Relaxed structures: Pm-3m SmRh(110) on R-3m MgAl2Se4(0001)

4 cells of SmRh(110) on 5 of MgAl2Se4(0001), with [001] along [10-10]; the film is strained by −1.3% and −3.3% in the plane and +2.3% along its normal. The learned potential PET-MAD placed the film on the substrate, for up to three pairs of terminations. DFT then relaxed up to 6 Å on each side of the interface, with the rest of the substrate held and the rest of the film rigid, and the same atoms of each slab alone.

The interface (20 Al, 10 Mg, 20 Rh, 40 Se and 20 Sm atoms), relaxed in r2SCAN+rVV10:
110
Lattice="0 6.7102 0 -9.6854 -3.3551 0 0 0 48" pbc="T T F"
Se -7.745 -2.251 6.652
Se -9.682 1.104 6.652
Se -5.808 1.104 6.652
Se -1.934 1.104 6.652
Se -3.871 4.459 6.652
Al -9.683 -1.133 7.712
Al -5.809 -1.133 7.712
Al -7.746 2.222 7.712
Al -3.872 2.222 7.712
Al -1.935 5.577 7.712
Se -5.81 -1.119 9.995
Se -7.747 2.236 9.995
Se -3.873 2.236 9.995
Se 0.001 2.236 9.995
Se -1.936 5.591 9.995
Mg -7.748 -2.237 11.429
Mg -5.811 1.118 11.429
Mg -1.937 1.118 11.429
Mg -3.874 4.473 11.429
Mg 0 4.473 11.429
Se -7.748 0 12.862
Se -3.874 0 12.862
Se 0 0 12.862
Se -5.811 3.355 12.862
Se -1.937 3.355 12.862
Al -7.748 0 15.147
Al -3.874 0 15.147
Al 0 0 15.147
Al -5.811 3.355 15.147
Al -1.937 3.355 15.147
Se -7.748 -2.237 16.199
Se -5.811 1.118 16.199
Se -1.937 1.118 16.199
Se -3.874 4.473 16.199
Se 0 4.474 16.199
Se -7.748 0 19.517
Se -3.874 0 19.517
Se 0 0 19.517
Se -5.811 3.355 19.517
Se -1.937 3.355 19.517
Al -7.748 -2.237 20.569
Al -5.811 1.118 20.569
Al -1.937 1.118 20.569
Al -3.874 4.473 20.569
Al 0 4.473 20.569
Se -7.748 -2.237 22.854
Se -5.811 1.118 22.854
Se -1.937 1.118 22.854
Se -3.874 4.473 22.854
Se 0 4.474 22.854
Mg -7.748 0 24.286
Mg -3.874 0 24.286
Mg 0 0 24.286
Mg -5.811 3.355 24.286
Mg -1.937 3.355 24.286
Se -5.81 -1.124 25.735
Se -7.742 2.234 25.705
Se -3.877 2.234 25.707
Se -0.019 2.23 25.733
Se -1.915 5.585 25.732
Al -5.823 -1.108 28.025
Al -0.015 2.284 28.017
Al -7.786 2.465 27.983
Al -3.86 2.465 27.986
Al -1.944 5.636 28.016
Se -7.762 0.102 28.966
Se -3.878 0.099 28.966
Se -0.098 0.097 29.249
Se -5.821 3.439 29.275
Se -1.854 3.452 29.254
Sm -8.218 -1.522 31.677
Sm -8.223 1.772 31.668
Sm -3.425 1.772 31.671
Sm -3.42 5.189 31.675
Rh -0.971 0.124 31.839
Rh -5.82 3.492 31.798
Rh -0.986 3.476 31.837
Rh -5.822 0.124 32.064
Rh -8.275 0.127 34.111
Rh -3.37 0.128 34.112
Rh -8.238 3.48 34.104
Rh -3.407 3.479 34.105
Sm -0.981 1.804 34.238
Sm -0.978 5.159 34.237
Sm -5.82 -1.552 34.286
Sm -5.824 1.806 34.282
Sm -8.244 -1.552 36.755
Rh -5.822 0.126 36.755
Rh -0.98 0.126 36.755
Sm -8.244 1.804 36.755
Sm -3.401 1.804 36.755
Rh -5.822 3.481 36.755
Rh -0.98 3.481 36.755
Sm -3.401 5.159 36.755
Sm -5.822 -1.552 39.153
Rh -8.246 0.125 39.237
Rh -3.403 0.125 39.237
Sm -5.822 1.803 39.153
Sm -0.979 1.803 39.153
Rh -8.246 3.48 39.237
Rh -3.403 3.48 39.237
Sm -0.979 5.158 39.153
Rh -5.824 0.126 41.374
Rh -0.982 0.126 41.374
Rh -5.824 3.481 41.374
Rh -0.982 3.481 41.374
Sm -8.242 -1.552 41.619
Sm -8.242 1.804 41.619
Sm -3.4 1.804 41.619
Sm -3.4 5.159 41.619

The strained slab of Pm-3m SmRh(110) alone (20 Rh and 20 Sm atoms), relaxed in r2SCAN+rVV10:
40
Lattice="0 6.7102 0 -9.6854 -3.3551 0 0 0 23.04" pbc="T T F"
Sm -8.243 -1.563 6.424
Sm -8.243 1.792 6.424
Sm -3.4 1.792 6.424
Sm -3.4 5.147 6.424
Rh -5.822 0.114 6.744
Rh -0.979 0.114 6.744
Rh -5.822 3.469 6.744
Rh -0.979 3.469 6.744
Rh -8.243 0.114 8.89
Rh -3.4 0.114 8.89
Rh -8.243 3.469 8.89
Rh -3.4 3.469 8.89
Sm -5.821 -1.564 9.018
Sm -5.821 1.792 9.018
Sm -0.979 1.792 9.018
Sm -0.979 5.147 9.018
Sm -8.243 -1.563 11.52
Rh -5.821 0.114 11.52
Rh -0.979 0.114 11.52
Sm -8.243 1.792 11.52
Sm -3.4 1.792 11.52
Rh -5.821 3.469 11.52
Rh -0.979 3.469 11.52
Sm -3.4 5.147 11.52
Sm -5.821 -1.564 13.918
Sm -5.821 1.791 13.918
Sm -0.978 1.791 13.918
Sm -0.978 5.147 13.918
Rh -8.245 0.113 14.002
Rh -3.402 0.113 14.002
Rh -8.245 3.468 14.002
Rh -3.402 3.468 14.002
Rh -5.823 0.114 16.14
Rh -0.981 0.114 16.14
Rh -5.823 3.469 16.14
Rh -0.981 3.469 16.14
Sm -8.241 -1.564 16.384
Sm -8.241 1.792 16.384
Sm -3.399 1.792 16.384
Sm -3.399 5.147 16.384
